Relaxed structures from a DFT study of a Si dangling bond (backed by two Ge and one O) near the interface of HfO2/SiO2 on Si0.75Ge0.25(001) strained to Si

They can include metastable forms and reference structures, such as a clean host or a free molecule. Learned potentials proposed many of the starting structures, and made any amorphous part.

A reaction's end (Ge22H4Hf33O130Si100), relaxed in r2SCAN:
289
Lattice="10.8885 0 0 0 10.8885 0 1.0626 -0.3853 38.1647" pbc="T T T"
O 2.822 2.798 0.096
Si 4.029 3.89 0.226
O 8.117 8.22 0.193
Si 9.39 9.267 0.223
Si 1.616 1.728 0.347
Si 7.316 6.832 0.328
Si 1.966 7.095 0.281
Si 7.49 1.837 0.493
Si 9.158 3.578 0.494
H 5.925 7.189 0.845
Ge 2.886 0.017 1.507
Si 0.194 8.148 1.495
Si 8.492 0.09 1.649
Si 5.653 2.797 1.61
Si 3.053 5.558 1.635
Ge 0.079 2.756 1.765
Ge 8.353 5.374 1.801
Ge 5.21 8.596 1.771
Si 4.263 1.394 2.936
Si 1.489 9.566 2.944
Ge 1.547 4.243 2.993
Si 9.807 6.827 3.002
Ge 7.009 9.656 2.99
Si 6.87 4.119 3.144
Si 4.272 6.863 3.144
Si 9.743 1.333 3.185
Si 5.583 0.085 4.394
Si 8.312 2.748 4.437
Ge 2.914 2.767 4.357
Si 2.835 8.242 4.395
Ge 8.37 8.179 4.368
Si 0.232 -0.017 4.466
Si 0.192 5.525 4.453
Si 5.617 5.52 4.518
Si 1.564 1.397 5.801
Si 6.952 1.401 5.774
Si 4.232 4.139 5.79
Si 9.708 4.122 5.79
Si 1.529 6.879 5.788
Si 7.01 6.857 5.842
Si 4.248 9.579 5.774
Si 9.715 9.554 5.78
Ge 8.331 0.032 7.15
Si 2.937 0.075 7.174
Ge 5.584 2.753 7.156
Si 11.074 2.756 7.164
Ge 2.884 5.509 7.177
Si 8.384 5.5 7.183
Si 5.622 8.226 7.174
Ge 11.029 8.177 7.188
Si 9.714 1.397 8.537
Si 4.266 1.4 8.595
Si 1.517 4.129 8.557
Ge 6.975 4.148 8.554
Si 4.291 6.847 8.559
Si 9.691 6.826 8.617
Ge 1.542 9.595 8.55
Si 6.979 9.563 8.571
Si 11.011 0.027 9.922
Si 5.663 0.055 9.943
Si 2.921 2.819 9.911
Ge 8.335 2.725 9.96
Si 5.608 5.496 9.957
Si 11.069 5.471 9.959
Ge 2.935 8.202 9.966
Si 8.328 8.21 9.957
Si 1.529 1.42 11.144
Si 9.679 4.136 11.297
Si 1.536 6.829 11.337
Si 6.959 6.853 11.305
Si 4.348 9.585 11.299
Si 6.977 1.366 11.406
Si 4.284 4.137 11.367
Si 9.669 9.567 11.363
Ge 2.933 0.128 12.519
Ge 11.033 2.68 12.559
Ge 8.31 5.496 12.706
Si 2.951 5.554 12.715
Si 11.07 8.202 12.692
Si 8.311 -0.002 12.811
Si 5.636 2.752 12.772
Ge 5.656 8.213 12.764
Ge 1.541 4.09 13.9
Si 1.623 9.614 13.886
Si 4.264 1.347 14.086
Si 9.747 1.336 14.078
Si 9.722 6.867 14.09
Si 6.962 4.118 14.172
Si 4.213 6.926 14.199
Ge 7.011 9.543 14.366
Si 2.62 2.518 15.243
Si 10.896 5.229 15.247
Si 0.524 0.192 15.313
Si 8.69 2.984 15.333
Si 3.234 8.782 15.363
Si 5.028 10.434 15.415
Si 5.817 5.771 15.461
Si 8.231 7.848 15.639
O 1.546 1.393 15.757
O 9.793 4.119 15.813
O 7.038 6.767 15.898
H 0.777 5.839 16.352
O 3.057 3.314 16.588
O 8.155 2.203 16.668
O 11.165 10.257 16.718
H 5.261 -0.019 16.823
O 2.446 8.652 16.829
O 5.101 5.413 16.882
O 8.879 8.079 17.136
Si 1.252 9.369 17.688
Si 2.583 3.384 18.132
O 6.456 3.547 18.065
Si 7.845 2.718 18.171
O 1.055 3.974 18.236
O 10.02 5.91 18.171
Si 5.301 4.656 18.288
Si 9.769 7.499 18.372
O 11.198 8.257 18.391
O 9.214 3.468 18.66
O 2.678 1.905 18.751
O 3.813 4.227 18.806
Si 10.491 4.488 18.814
O 1.949 10.268 18.84
O 7.445 1.495 19.125
O 5.942 5.582 19.455
Si 2.061 0.757 19.688
O 8.988 7.734 19.803
O 0.561 1.278 20.055
O 6.665 10.064 20.142
Si 7.529 0.54 20.413
O 10.725 4.729 20.385
O 9.125 0.249 20.599
O 2.926 0.561 21.034
Si 6.389 5.183 20.964
Si 10.385 1.025 21.219
O 7.833 4.522 21.23
Si 9.193 7.983 21.396
Hf 6.001 8.79 21.472
O 5.287 4.146 21.59
O 6.389 6.652 21.674
O 10.368 8.941 21.748
O 7.073 1.204 21.806
O 3.252 5.743 21.82
Hf 9.715 4.452 21.992
O 4.151 8.215 22.043
O 10.027 2.407 22.065
O 9.321 6.57 22.245
O 7.855 8.566 22.226
O 2.857 3.125 22.323
Si 3.892 4.351 22.347
O 1.552 7.683 22.308
O 11.039 0.267 22.497
Si 3.015 7.17 22.529
O 5.389 10.266 22.735
Hf 3.154 1.016 22.944
O 11.296 4.799 23.303
Hf 0.695 9.22 23.285
O 2.587 9.94 23.448
Hf 7.582 6.623 23.499
Hf 6.582 0.832 23.695
O 4.906 1.941 23.745
O 1.595 1.794 23.889
O 3.843 4.586 24.005
O 6.473 4.99 23.974
Hf 10.438 1.521 24.121
O 8.862 4.847 24.11
O 8.412 1.962 24.166
O 3.347 7.191 24.204
O 5.881 7.598 24.206
Hf 1.85 3.81 24.328
Hf 4.44 9.177 24.286
O 11.467 7.811 24.818
Hf 10.435 6.015 24.89
O 8.737 7.436 24.948
O 10.643 10.581 24.893
O 6.228 10.126 25.047
Hf 5.043 5.902 25.142
O 3.724 0.313 25.219
Hf 7.505 3.588 25.168
O 11.006 3.055 25.415
O 1.385 5.461 25.622
O 6.585 1.65 25.705
Hf 4.547 2.175 25.882
O 2.723 2.99 26.053
O 5.591 3.99 26.087
Hf 2.16 7.296 26.166
O 3.722 8.75 26.189
O 6.709 6.244 26.477
O 3.764 6.003 26.665
O 8.61 9.746 26.68
O 9.797 5.972 26.765
Hf 8.304 7.562 26.942
Hf 10.529 10.395 26.947
Hf 6.824 10.616 26.913
O 1.465 0.751 27.005
O 1.287 9.096 27.028
O 8.004 3.732 27.059
Hf 3.027 10.448 27.066
O 9.934 1.428 27.183
Hf 0.949 2.692 27.31
O 4.701 0.861 27.511
O 6.505 8.785 27.712
Hf 6.517 4.888 28.047
O 1.949 6.879 28.228
O 9.979 7.921 28.179
O 7.278 1.103 28.344
O 10.4 3.886 28.351
Hf 8.886 2.469 28.527
O 2.251 3.77 28.471
O 4.912 3.635 28.608
Hf 3.385 5.452 28.649
O 8.03 6.145 28.703
Hf 9.963 5.828 28.905
O 5.235 6.358 29.001
O 2.775 9.693 29.028
O 10.63 10.311 29.032
Hf 0.839 8.486 29.136
Hf 5.611 1.852 29.357
O 0.942 1.839 29.504
Hf 5.784 8.296 29.547
O 7.307 3.436 29.553
O 5.425 10.446 29.813
O 3.744 1.47 30.052
Hf 2.38 2.94 30.346
O 11.076 6.91 30.271
O 9.289 1.851 30.422
O 2.925 5.088 30.536
O 7.402 8.178 30.526
Hf 10.914 0.463 30.743
Hf 3.624 10.326 30.677
O 9.547 4.639 30.868
O 4.415 8.43 31.04
O 0.92 9.33 31.047
O 5.86 2.476 31.39
Hf 7.942 3.201 31.542
O 1.961 0.819 31.765
O 1.074 3.659 31.785
Si 10.59 4.465 32.08
Si 7.724 8.367 32.098
O 3.511 3.346 32.223
O 7.084 4.893 32.203
Hf 11.176 7.834 32.299
O 9.887 0.069 32.431
O 2.4 7.18 32.42
O 9.183 7.8 32.367
O 7.474 9.91 32.483
Hf 2.522 5.15 32.612
Si 4.843 2.571 32.668
O 7.8 1.665 32.777
O 11.238 5.771 32.763
O 3.235 9.801 32.849
O 6.508 7.548 32.903
O 4.278 1.086 33.04
Si 8.415 0.213 33.08
Si 2.769 0.437 33.148
O 4.732 5.903 33.089
Hf 4.068 7.915 33.118
O 9.777 3.504 33.152
Si 6.382 5.894 33.223
O 5.444 3.301 33.998
O 11.203 8.704 34.09
O 1.955 0.719 34.477
O 2.43 5.159 34.576
O 7.21 5.782 34.629
O 8.281 0.046 34.706
Si 10.011 3.372 34.816
O 3.423 7.562 34.968
O 11.524 2.82 35.185
O 9.723 4.885 35.286
O 8.797 2.497 35.389
O 9.266 7.428 35.371
O 3.498 2.507 35.479
Si 5.12 2.782 35.529
Si 8.551 5.988 35.528
Si 10.755 8.114 35.514
Si 1.974 1.911 35.589
Si 2.438 6.41 35.599
Si 7.816 1.227 35.706
O 6.21 1.563 35.662
O 11.825 6.962 35.885
O 5.435 3.787 36.78
O 10.746 9.158 36.789
O 1.868 1.243 37.059
O 2.834 5.839 37.074
O 8.033 5.806 37.055
O 8.147 0.787 37.214
H 10.667 3.685 37.339
O 3.917 7.973 37.95
Si 5.128 9.128 38.013

A reaction's end (Ge22H4Hf33O130Si100), relaxed in HSE06:
289
Lattice="10.8885 0 0 0 10.8885 0 1.0626 -0.3853 38.1647" pbc="T T T"
H 1.649 0.259 0.14
Si 1.42 1.723 0.14
O 2.881 2.456 0.14
O 8.342 8.096 0.196
Si 9.507 9.229 0.244
Si 3.991 3.673 0.273
Si 2.031 7.011 0.291
Si 7.179 6.998 0.449
Si 7.53 1.774 0.494
Si 9.165 3.543 0.52
Si 0.299 8.091 1.522
Si 8.531 0.008 1.648
Si 5.71 2.701 1.649
Si 3.069 5.407 1.623
Ge 5.543 8.228 1.694
Ge 0.098 2.687 1.801
Ge 8.306 5.364 1.76
Ge 3.439 10.43 1.843
Ge 1.595 4.134 3.02
Si 9.858 6.736 2.977
Si 1.603 9.42 3.022
Ge 7.078 9.559 3.02
Si 4.44 1.306 3.064
Si 4.359 6.711 3.106
Si 9.798 1.217 3.194
Si 6.952 4.03 3.163
Ge 2.972 2.66 4.387
Si 2.958 8.075 4.425
Ge 8.466 8.097 4.377
Si 5.732 -0.031 4.488
Si 8.392 2.648 4.45
Si 0.239 5.434 4.453
Si 5.684 5.408 4.532
Si 0.324 10.781 4.479
Si 1.631 1.3 5.832
Si 7.065 1.317 5.833
Si 4.305 4.037 5.808
Si 9.774 4.032 5.801
Si 1.6 6.759 5.803
Si 7.082 6.77 5.837
Si 4.335 9.464 5.799
Si 9.809 9.459 5.795
Ge 8.44 -0.062 7.182
Si 3.014 -0.029 7.184
Si 0.254 2.672 7.181
Ge 5.659 2.661 7.179
Ge 2.953 5.401 7.197
Si 8.448 5.413 7.186
Ge 0.227 8.081 7.199
Si 5.708 8.127 7.196
Si 4.334 1.307 8.606
Si 9.8 1.315 8.565
Si 1.584 4.035 8.579
Ge 7.042 4.069 8.567
Si 9.759 6.737 8.619
Si 4.363 6.755 8.569
Ge 1.616 9.506 8.565
Si 7.06 9.476 8.583
Si 11.091 -0.058 9.94
Si 5.737 -0.029 9.947
Si 2.99 2.728 9.924
Ge 8.401 2.644 9.969
Si 5.674 5.412 9.97
Si 11.135 5.389 9.965
Ge 3.009 8.117 9.975
Si 8.403 8.125 9.964
Si 1.599 1.336 11.159
Si 9.741 4.061 11.301
Si 1.6 6.751 11.34
Si 7.023 6.777 11.305
Si 4.418 9.51 11.302
Si 7.039 1.288 11.413
Si 4.348 4.056 11.374
Si 9.738 9.488 11.369
Ge 3.007 0.053 12.531
Ge 11.092 2.603 12.558
Ge 8.372 5.425 12.705
Si 3.018 5.485 12.712
Si 11.136 8.125 12.694
Si 8.375 -0.078 12.808
Si 5.698 2.677 12.777
Ge 5.721 8.141 12.76
Ge 1.597 4.026 13.886
Si 1.681 9.543 13.887
Si 4.327 1.284 14.1
Si 9.796 1.269 14.077
Si 9.776 6.802 14.088
Si 7.015 4.059 14.167
Si 4.269 6.87 14.194
Ge 7.067 9.473 14.355
Si 2.669 2.458 15.238
Si 10.947 5.161 15.234
Si 0.578 0.13 15.299
Si 8.736 2.924 15.324
Si 3.291 8.726 15.368
Si 5.091 10.366 15.413
Si 5.872 5.719 15.451
Si 8.282 7.788 15.631
O 1.601 1.327 15.732
O 9.845 4.051 15.789
O 7.1 6.7 15.892
H 0.821 5.763 16.347
O 3.067 3.268 16.584
O 8.19 2.166 16.665
O 11.223 10.205 16.706
H 5.34 -0.104 16.822
O 2.513 8.622 16.841
O 5.132 5.378 16.862
O 8.928 8.05 17.121
Si 1.306 9.334 17.686
O 6.491 3.536 18.043
Si 2.599 3.358 18.126
Si 7.872 2.702 18.157
O 1.082 3.962 18.248
O 10.055 5.893 18.162
Si 5.325 4.629 18.27
Si 9.813 7.481 18.363
O 11.248 8.222 18.38
O 9.235 3.457 18.644
O 2.676 1.884 18.752
O 3.84 4.192 18.784
Si 10.513 4.473 18.812
O 1.974 10.245 18.844
O 7.458 1.494 19.12
O 5.946 5.557 19.442
Si 2.057 0.739 19.687
O 9.031 7.736 19.787
O 11.438 1.245 20.041
O 6.649 10.077 20.133
Si 7.518 0.545 20.41
O 10.714 4.716 20.383
O 9.11 0.255 20.61
O 2.91 0.575 21.04
Si 6.362 5.192 20.964
Si 10.376 1.03 21.212
O 7.802 4.541 21.254
Si 9.189 7.99 21.382
Hf 5.976 8.804 21.459
O 5.252 4.174 21.595
O 6.351 6.667 21.655
O 7.053 1.213 21.795
O 3.224 5.776 21.829
O 10.339 8.958 21.774
O 10.017 2.416 22.049
Hf 9.694 4.467 21.987
O 4.127 8.245 22.027
O 9.305 6.58 22.231
O 7.836 8.558 22.187
O 2.828 3.162 22.33
O 1.534 7.72 22.313
Si 3.861 4.385 22.354
O 11.031 0.29 22.496
Si 2.995 7.207 22.528
O 5.397 10.27 22.738
Hf 3.113 1.053 22.946
O 11.253 4.82 23.308
Hf 0.679 9.252 23.291
O 2.576 9.971 23.449
Hf 7.557 6.649 23.477
Hf 6.557 0.864 23.685
O 4.872 1.957 23.729
O 1.56 1.84 23.883
O 3.815 4.617 24.008
O 6.444 5.029 23.981
Hf 10.412 1.562 24.106
O 8.83 4.883 24.104
O 8.382 2.005 24.157
O 3.329 7.231 24.201
O 5.857 7.63 24.189
Hf 1.817 3.85 24.337
Hf 4.423 9.212 24.286
O 11.437 7.851 24.821
Hf 10.398 6.056 24.884
O 8.7 7.463 24.932
O 10.609 10.631 24.891
Hf 5.015 5.942 25.141
O 6.188 10.178 25.059
O 3.683 0.362 25.22
Hf 7.473 3.629 25.169
O 10.976 3.084 25.414
O 1.349 5.507 25.613
O 6.551 1.701 25.686
Hf 4.512 2.217 25.862
O 2.688 3.03 26.052
O 5.559 4.034 26.086
Hf 2.129 7.34 26.169
O 3.68 8.8 26.182
O 6.663 6.303 26.478
O 3.729 6.05 26.663
O 8.576 9.794 26.676
O 9.757 6.028 26.755
Hf 6.796 -0.214 26.919
Hf 8.272 7.61 26.932
Hf 10.496 10.452 26.944
O 1.425 0.796 27.006
O 1.255 9.147 27.029
O 7.957 3.787 27.064
Hf 2.989 10.498 27.062
O 9.896 1.48 27.203
Hf 0.907 2.735 27.317
O 4.664 0.928 27.502
O 6.473 8.854 27.724
Hf 6.482 4.954 28.045
O 1.915 6.927 28.223
O 9.95 7.967 28.168
O 7.232 1.174 28.343
O 10.36 3.946 28.343
Hf 8.844 2.536 28.534
O 2.212 3.813 28.475
O 4.878 3.716 28.615
Hf 3.353 5.492 28.645
O 7.995 6.211 28.685
Hf 9.928 5.891 28.897
O 5.186 6.429 29.003
O 2.745 9.749 29.028
O 10.59 10.355 29.022
Hf 11.693 8.54 29.131
Hf 5.565 1.922 29.354
O 0.889 1.897 29.494
Hf 5.731 8.364 29.549
O 7.262 3.5 29.561
O 5.375 10.519 29.805
O 3.702 1.548 30.048
O 11.036 6.973 30.267
O 9.244 1.921 30.425
Hf 2.316 2.997 30.355
O 2.868 5.127 30.531
O 7.344 8.232 30.528
Hf 10.858 0.52 30.724
Hf 3.581 10.403 30.675
O 9.495 4.72 30.849
O 0.869 9.393 31.038
O 4.379 8.523 31.063
O 5.809 2.555 31.398
Hf 7.886 3.284 31.557
O 1.914 0.886 31.728
O 0.996 3.728 31.79
Si 10.525 4.558 32.069
Si 7.674 8.438 32.092
O 3.45 3.413 32.237
O 7.039 4.967 32.26
Hf 11.121 7.912 32.302
O 9.847 0.12 32.414
O 2.352 7.252 32.417
O 9.133 7.881 32.36
O 7.429 9.985 32.457
Hf 2.461 5.225 32.597
Si 4.786 2.638 32.667
O 7.775 1.728 32.764
O 11.193 5.849 32.755
O 6.466 7.632 32.912
O 3.156 9.879 32.864
O 4.216 1.148 33.014
Si 8.38 0.273 33.061
Si 2.7 0.52 33.126
O 9.644 3.672 33.15
O 4.686 5.996 33.091
Hf 4.007 7.991 33.128
Si 6.33 5.987 33.254
O 5.402 3.333 34.008
O 11.15 8.728 34.112
O 1.848 0.879 34.411
O 2.417 5.215 34.557
O 8.255 0.084 34.682
O 7.1 5.91 34.69
Si 9.883 3.508 34.806
O 11.442 3.039 35.031
O 3.369 7.628 34.982
O 8.752 2.527 35.368
O 3.443 2.567 35.438
O 9.528 4.955 35.399
O 9.211 7.504 35.435
Si 1.863 2.126 35.457
Si 5.075 2.769 35.52
Si 10.725 8.134 35.541
O 6.172 1.553 35.622
Si 8.409 6.115 35.64
Si 2.406 6.45 35.594
Si 7.786 1.251 35.691
O 11.779 6.955 35.869
O 5.366 3.67 36.848
O 10.822 9.176 36.815
O 1.61 1.618 36.95
O 2.815 5.851 37.051
O 8.126 0.812 37.197
O 7.822 6.023 37.15
H 10.692 3.592 37.352
O 4.059 7.848 38.007
Si 5.273 8.982 38.029
